Relaxed point defects in AlIn2N3 (Imm2)

Each is one defect in a periodic cell, named by the atoms that it adds and removes. Nearby atoms may have rearranged, and its site needn't be the most stable one. Unless it was free, the lattice is the bulk crystal's, which may come from another functional.

Al in place of one N atom (Al10In18N26, charge -2), loosely relaxed in r2SCAN+rVV10:
54
Lattice="-10.0519 0 0 -5.0259 -5.0723 -7.1803 -5.0259 -5.0723 7.1803" pbc="T T T"
N -10.037 -5.063 -6.212
N -13.401 -5.039 -6.236
N -6.671 -5.048 -6.248
In -10.088 -3.471 -4.737
N -15.075 -6.672 -3.551
N -11.714 -6.661 -3.552
N -8.387 -6.658 -3.553
N -8.434 -3.565 -3.451
N -11.736 -3.571 -3.438
Al -5.101 -3.315 -3.07
In -15.093 -8.403 -2.395
Al -11.701 -5.157 -2.437
Al -8.376 -5.148 -2.442
Al -15.058 -5.415 -2.202
N -10.037 -5.122 -1.467
N -13.301 -5.33 -1.4
N -6.767 -5.301 -1.401
N -16.762 -8.616 -1.08
N -13.41 -8.628 -1.092
N -10.059 -8.578 -1.109
N -10.035 -1.513 -1.136
N -6.759 -1.473 -0.991
N -3.255 -1.473 -0.974
In -13.461 -3.471 -0.202
In -6.644 -3.46 -0.187
In -10.046 -3.408 -0.099
Al -16.771 -10.115 0.036
Al -13.355 -10.117 0.037
In -10.06 -6.714 -0.018
In -16.792 -6.809 0.075
In -13.404 -6.822 0.078
N -5.021 -3.588 1.23
N -11.769 -3.5 1.182
N -8.328 -3.499 1.189
N -8.403 -6.559 1.306
N -11.731 -6.541 1.284
N -15.096 -6.668 1.372
In -11.761 -8.455 2.326
Al -11.715 -4.995 2.321
Al -8.365 -5 2.325
In -5.026 -1.72 2.284
In -1.678 -1.654 2.293
In -8.371 -1.647 2.296
In -8.427 -8.452 2.369
Al -15.065 -5.079 2.361
N -13.378 -5.06 3.333
N -6.694 -5.065 3.335
N -10.038 -4.826 3.269
In -13.337 -6.742 4.738
In -6.736 -6.744 4.745
In -13.403 -3.418 4.754
In -6.715 -3.422 4.75
In -10.006 -6.231 4.932
Al -5.009 -5.055 7.136

Al in place of one N atom (Al10In18N26, charge +3, atomic moments summing to 0.6 μB), loosely relaxed in r2SCAN+rVV10:
54
Lattice="-10.0519 0 0 -5.0259 -5.0723 -7.1803 -5.0259 -5.0723 7.1803" pbc="T T T"
N -13.364 -4.987 -6.282
N -10.008 -4.972 -6.255
N -6.651 -4.996 -6.266
In -13.378 -6.632 -4.853
In -10.024 -6.635 -4.847
In -3.48 -3.399 -4.782
N -8.276 -3.459 -3.554
N -11.7 -6.534 -3.523
N -11.757 -3.443 -3.547
N -8.209 -6.587 -3.41
N -15.171 -6.541 -3.398
Al -11.691 -4.98 -2.471
Al -16.719 -6.744 -2.359
Al -8.446 -4.91 -2.45
Al -4.878 -4.903 -2.364
In -5.013 -1.758 -2.409
N -6.657 -5.097 -1.46
N -10.036 -4.998 -1.481
N -13.32 -4.995 -1.448
N -16.722 -8.309 -1.253
N -13.332 -8.516 -1.099
N -10.081 -8.523 -1.104
N -10.031 -1.485 -1.129
N -3.319 -1.466 -1.107
N -6.688 -1.416 -1.107
Al -13.361 -10.063 -0.05
Al -10.012 -10.082 -0.07
Al -16.716 -10.019 -0.053
In -10.038 -6.653 -0.075
In -10.018 -3.353 -0.074
In -3.325 -3.338 -0.053
In -13.358 -6.668 -0.042
In -6.668 -3.275 -0.006
In -6.691 -6.646 0.291
N -11.689 -6.576 1.268
N -8.445 -6.573 1.346
N -14.979 -6.547 1.327
N -11.684 -3.521 1.255
N -8.37 -3.458 1.295
N -4.979 -3.438 1.298
In -1.64 -1.623 2.11
In -11.58 -8.425 2.336
Al -11.679 -5.05 2.344
In -15.047 -8.425 2.366
Al -8.347 -5.015 2.366
Al -4.975 -4.996 2.356
N -13.351 -5.077 3.299
N -10.015 -5.136 3.335
N -6.658 -5.012 3.307
In -13.37 -6.698 4.743
In -6.688 -6.653 4.727
In -13.561 -3.57 4.717
In -9.852 -3.608 4.734
In -6.683 -3.347 4.7

Al in place of one N atom (Al10In18N26, charge -1, atomic moments summing to 0.6 μB), loosely relaxed in r2SCAN+rVV10:
54
Lattice="-10.0519 0 0 -5.0259 -5.0723 -7.1803 -5.0259 -5.0723 7.1803" pbc="T T T"
Al -11.737 -5.059 -7.155
Al -8.332 -5.059 -7.155
N -6.666 -5.104 -6.264
N -13.39 -5.067 -6.248
N -10.031 -5.072 -6.207
In -10.065 -3.464 -4.751
N -15.086 -6.708 -3.527
N -11.732 -6.645 -3.527
N -8.395 -6.648 -3.535
N -11.746 -3.552 -3.474
N -8.374 -3.554 -3.472
Al -5.067 -3.369 -3.174
In -15.079 -8.446 -2.369
Al -11.724 -5.121 -2.443
Al -8.384 -5.131 -2.438
Al -15.123 -5.435 -2.207
N -10.055 -5.095 -1.471
N -6.789 -5.259 -1.377
N -13.357 -5.228 -1.409
N -16.762 -8.616 -1.068
N -13.388 -8.609 -1.064
N -10.054 -8.581 -1.1
N -10.043 -1.529 -1.147
N -6.763 -1.484 -1.007
N -3.262 -1.49 -0.993
In -13.437 -3.44 -0.126
In -10.046 -3.403 -0.081
In -6.669 -3.444 -0.149
In -10.047 -6.705 -0.039
In -16.773 -6.799 0.067
In -13.405 -6.777 0.054
N -5.031 -3.573 1.243
N -11.752 -3.511 1.216
N -8.344 -3.487 1.217
N -11.718 -6.562 1.29
N -8.394 -6.53 1.279
N -15.081 -6.658 1.37
In -11.774 -8.501 2.24
In -8.389 -8.433 2.279
Al -11.706 -5.012 2.343
Al -8.363 -4.997 2.335
In -5.041 -1.71 2.312
In -1.683 -1.671 2.326
In -8.383 -1.643 2.32
Al -15.064 -5.073 2.369
N -13.375 -5.06 3.339
N -6.692 -5.061 3.342
N -10.034 -4.871 3.295
In -13.353 -6.734 4.738
In -6.733 -6.737 4.736
In -13.398 -3.416 4.762
In -6.707 -3.417 4.758
In -10.017 -6.29 4.942
Al -15.049 -5.073 7.124

In in place of one N atom (Al9In19N26, charge +2), loosely relaxed in r2SCAN+rVV10:
54
Lattice="-10.0519 0 0 -5.0259 -5.0723 -7.1803 -5.0259 -5.0723 7.1803" pbc="T T T"
Al -15.079 -5.082 -7.144
Al -11.727 -5.071 -7.143
Al -8.356 -5.066 -7.149
N -13.4 -5.114 -6.188
N -10.029 -5.082 -6.205
N -6.698 -5.09 -6.164
In -13.375 -6.74 -4.783
In -10.031 -6.723 -4.792
In -13.355 -3.429 -4.832
In -6.71 -3.426 -4.771
In -6.704 -6.726 -4.742
N -15.05 -6.632 -3.453
N -11.701 -6.632 -3.466
N -11.692 -3.52 -3.496
N -8.382 -3.508 -3.464
N -4.988 -3.487 -3.501
N -8.377 -6.628 -3.439
Al -15.031 -5.053 -2.443
Al -11.669 -5.069 -2.441
Al -8.349 -5.063 -2.412
In -8.41 -1.676 -2.362
In -15.155 -8.468 -2.287
In -8.405 -8.466 -2.332
In -5.023 -1.726 -2.289
N -13.346 -5.062 -1.459
N -6.642 -5.046 -1.472
N -10.022 -5.084 -1.421
N -13.398 -8.627 -1.086
N -6.722 -1.519 -1.065
N -3.309 -1.509 -1.084
N -16.806 -8.606 -1.006
N -10.096 -8.605 -1.023
N -10.077 -1.553 -1.027
In -13.39 -6.761 -0.136
In -16.656 -6.717 -0.103
In -6.663 -3.403 -0.066
In -3.36 -3.376 -0.113
In -10.02 -6.728 -0.029
In -10.035 -3.432 -0.05
N -8.27 -6.686 1.209
N -14.988 -6.556 1.291
N -8.342 -3.545 1.3
N -4.98 -3.529 1.295
N -11.716 -6.542 1.405
N -11.724 -3.592 1.384
Al -12.645 -5.081 2.022
Al -7.896 -5.151 2.118
In -15.053 -8.467 2.351
Al -5.117 -5.05 2.399
In -10.264 -5.037 2.733
N -6.642 -5.083 3.415
N -13.656 -5.062 3.497
In -16.717 -6.758 4.767
In -6.692 -3.408 4.785

In in place of one N atom (Al9In19N26, charge +4), loosely relaxed in r2SCAN+rVV10:
54
Lattice="-10.0519 0 0 -5.0259 -5.0723 -7.1803 -5.0259 -5.0723 7.1803" pbc="T T T"
Al -15.072 -5.072 -7.15
Al -11.728 -5.071 -7.14
Al -8.365 -5.072 -7.14
N -13.4 -5.082 -6.182
N -10.044 -5.084 -6.202
N -6.693 -5.08 -6.184
In -13.4 -6.712 -4.772
In -10.064 -6.72 -4.788
In -6.725 -6.705 -4.773
In -13.4 -3.439 -4.78
In -10.065 -3.434 -4.794
In -6.721 -3.439 -4.78
N -15.087 -6.644 -3.459
N -11.735 -6.631 -3.461
N -8.391 -6.634 -3.463
N -11.735 -3.511 -3.472
N -8.39 -3.507 -3.475
N -5.034 -3.496 -3.467
In -8.408 -8.463 -2.372
Al -15.067 -5.072 -2.408
Al -11.714 -5.069 -2.431
Al -8.376 -5.069 -2.437
In -11.71 -1.686 -2.38
In -8.41 -1.687 -2.374
In -15.092 -8.427 -2.293
In -5.038 -1.723 -2.28
N -13.384 -5.083 -1.425
N -10.04 -5.076 -1.444
N -6.702 -5.082 -1.433
N -16.786 -8.629 -1.062
N -13.393 -8.625 -1.069
N -6.736 -1.522 -1.054
N -3.335 -1.524 -1.062
N -10.065 -8.611 -1.044
N -10.062 -1.535 -1.037
In -16.726 -6.763 -0.101
In -13.449 -6.761 -0.087
In -10.056 -6.741 -0.124
In -10.054 -3.409 -0.113
In -6.671 -3.391 -0.102
In -3.395 -3.39 -0.095
N -15.098 -6.58 1.329
N -5.041 -3.557 1.323
N -11.676 -6.557 1.364
N -8.433 -6.544 1.378
N -11.682 -3.566 1.357
N -8.431 -3.589 1.377
Al -12.477 -5.059 2.048
Al -7.544 -5.068 2.003
Al -15.061 -5.068 2.456
In -10.01 -5.105 2.49
N -13.523 -5.075 3.481
N -6.552 -5.075 3.478
In -6.692 -3.392 4.801

In in place of one N atom (Al9In19N26, charge -2), loosely relaxed in r2SCAN+rVV10:
54
Lattice="-10.0519 0 0 -5.0259 -5.0723 -7.1803 -5.0259 -5.0723 7.1803" pbc="T T T"
Al -8.347 -5.079 -7.147
N -10.036 -5.063 -6.198
N -13.384 -5.027 -6.204
N -6.663 -5.031 -6.194
In -13.401 -6.712 -4.84
In -10.066 -3.395 -4.801
N -15.086 -6.676 -3.539
N -11.719 -6.619 -3.505
N -8.391 -6.622 -3.523
N -5.039 -3.725 -3.523
N -11.732 -3.496 -3.459
N -8.38 -3.5 -3.481
Al -15.09 -5.189 -2.471
Al -8.375 -5.079 -2.46
Al -11.718 -5.076 -2.449
In -4.992 -2.034 -2.098
N -6.699 -5.153 -1.491
N -13.414 -5.144 -1.515
N -10.041 -5.063 -1.471
N -16.748 -8.656 -1.121
N -13.387 -8.667 -1.091
N -10.033 -8.576 -1.089
N -10.038 -1.516 -1.083
N -6.763 -1.59 -0.957
N -3.257 -1.601 -0.896
In -13.502 -6.804 -0.126
In -6.768 -6.805 -0.075
In -13.422 -3.53 -0.074
In -6.705 -3.508 -0.091
Al -10.029 -10.117 -0.01
In -10.072 -6.696 -0.045
In -10.047 -3.413 -0.037
Al -6.687 -0.003 0.005
N -11.851 -6.622 1.146
N -11.784 -3.506 1.212
N -8.323 -3.487 1.243
N -15.134 -6.622 1.255
N -8.402 -6.542 1.321
N -5.042 -3.56 1.255
Al -12.11 -5.057 2.176
Al -15.055 -5.09 2.32
Al -7.912 -4.97 2.253
In -5.037 -1.691 2.323
In -1.683 -1.661 2.326
In -11.717 -8.41 2.381
In -8.396 -8.434 2.401
In -10.025 -5.482 3.217
N -13.537 -5.065 3.349
N -6.487 -5.052 3.398
In -13.391 -3.417 4.746
In -10.029 -3.434 4.741
In -13.36 -6.695 4.769
In -6.742 -6.692 4.797
In -6.695 -3.404 4.78

In in place of one N atom (Al9In19N26, charge +3, atomic moments summing to 0.6 μB), loosely relaxed in r2SCAN+rVV10:
54
Lattice="-10.0519 0 0 -5.0259 -5.0723 -7.1803 -5.0259 -5.0723 7.1803" pbc="T T T"
Al -15.075 -5.077 -7.15
Al -11.731 -5.071 -7.14
Al -8.366 -5.068 -7.142
N -13.403 -5.093 -6.181
N -10.044 -5.086 -6.202
N -6.695 -5.087 -6.181
In -13.405 -6.718 -4.766
In -10.063 -6.719 -4.786
In -6.717 -6.713 -4.762
In -13.396 -3.433 -4.791
In -10.061 -3.421 -4.808
In -6.716 -3.435 -4.784
N -11.731 -6.629 -3.458
N -8.391 -6.633 -3.459
N -11.727 -3.512 -3.478
N -8.39 -3.507 -3.479
N -5.028 -3.497 -3.473
N -15.084 -6.645 -3.446
In -11.724 -8.465 -2.371
In -8.399 -8.464 -2.36
Al -15.067 -5.067 -2.415
Al -11.714 -5.067 -2.433
Al -8.375 -5.067 -2.437
In -8.406 -1.683 -2.378
In -15.107 -8.469 -2.303
In -5.035 -1.718 -2.289
N -13.384 -5.073 -1.437
N -10.041 -5.075 -1.446
N -6.697 -5.073 -1.449
N -13.399 -8.617 -1.06
N -6.734 -1.522 -1.054
N -3.332 -1.522 -1.064
N -16.788 -8.622 -1.045
N -10.067 -8.612 -1.039
N -10.063 -1.54 -1.04
In -16.73 -6.753 -0.094
In -13.448 -6.752 -0.091
In -10.046 -6.737 -0.105
In -10.055 -3.415 -0.101
In -6.677 -3.396 -0.098
In -3.393 -3.39 -0.091
N -15.085 -6.568 1.326
N -5.041 -3.547 1.321
N -11.684 -6.567 1.355
N -8.429 -6.557 1.375
N -11.69 -3.567 1.355
N -8.428 -3.589 1.375
Al -12.483 -5.072 2.036
Al -7.559 -5.08 2.002
Al -15.06 -5.058 2.448
In -10.011 -5.115 2.525
N -13.524 -5.068 3.48
N -6.551 -5.068 3.472
In -16.738 -6.756 4.791

In in place of one N atom (Al9In19N26, charge -1, atomic moments summing to 0.7 μB), loosely relaxed in r2SCAN+rVV10:
54
Lattice="-10.0519 0 0 -5.0259 -5.0723 -7.1803 -5.0259 -5.0723 7.1803" pbc="T T T"
N -10.031 -5.081 -6.209
N -6.678 -5.07 -6.206
N -13.385 -5.038 -6.212
In -13.397 -6.702 -4.83
In -13.404 -3.388 -4.794
In -10.06 -3.41 -4.813
N -15.079 -6.664 -3.527
N -11.716 -6.619 -3.497
N -8.39 -6.63 -3.505
N -5.028 -3.698 -3.525
N -11.725 -3.503 -3.468
N -8.379 -3.511 -3.485
Al -15.08 -5.173 -2.46
Al -11.713 -5.075 -2.443
Al -8.372 -5.083 -2.449
In -5.077 -2.008 -2.15
N -13.404 -5.127 -1.497
N -10.041 -5.065 -1.46
N -6.691 -5.141 -1.482
N -16.728 -8.651 -1.118
N -13.366 -8.649 -1.078
N -10.029 -8.586 -1.076
N -10.056 -1.533 -1.071
N -6.783 -1.589 -0.964
N -3.309 -1.583 -1.004
In -13.502 -6.792 -0.121
In -6.775 -6.801 -0.059
In -13.416 -3.484 -0.092
In -6.688 -3.5 -0.087
Al -20.086 -10.131 -0.007
In -10.058 -6.705 -0.047
In -10.046 -3.422 -0.03
Al -6.685 -0.003 0.001
Al -3.328 -0.014 0.01
N -11.839 -6.644 1.161
N -11.786 -3.524 1.242
N -8.311 -3.459 1.23
N -15.126 -6.618 1.267
N -5.022 -3.558 1.263
N -8.433 -6.519 1.388
Al -12.178 -5.096 2.147
Al -7.886 -4.924 2.232
Al -15.055 -5.088 2.334
In -5.03 -1.687 2.338
In -11.726 -8.454 2.367
In -1.681 -1.668 2.355
In -10.021 -5.458 3.14
N -13.533 -5.078 3.372
N -6.5 -5.046 3.403
In -13.39 -6.718 4.777
In -6.714 -6.706 4.775
In -13.381 -3.42 4.765
In -10.001 -3.423 4.765
In -6.679 -3.398 4.788
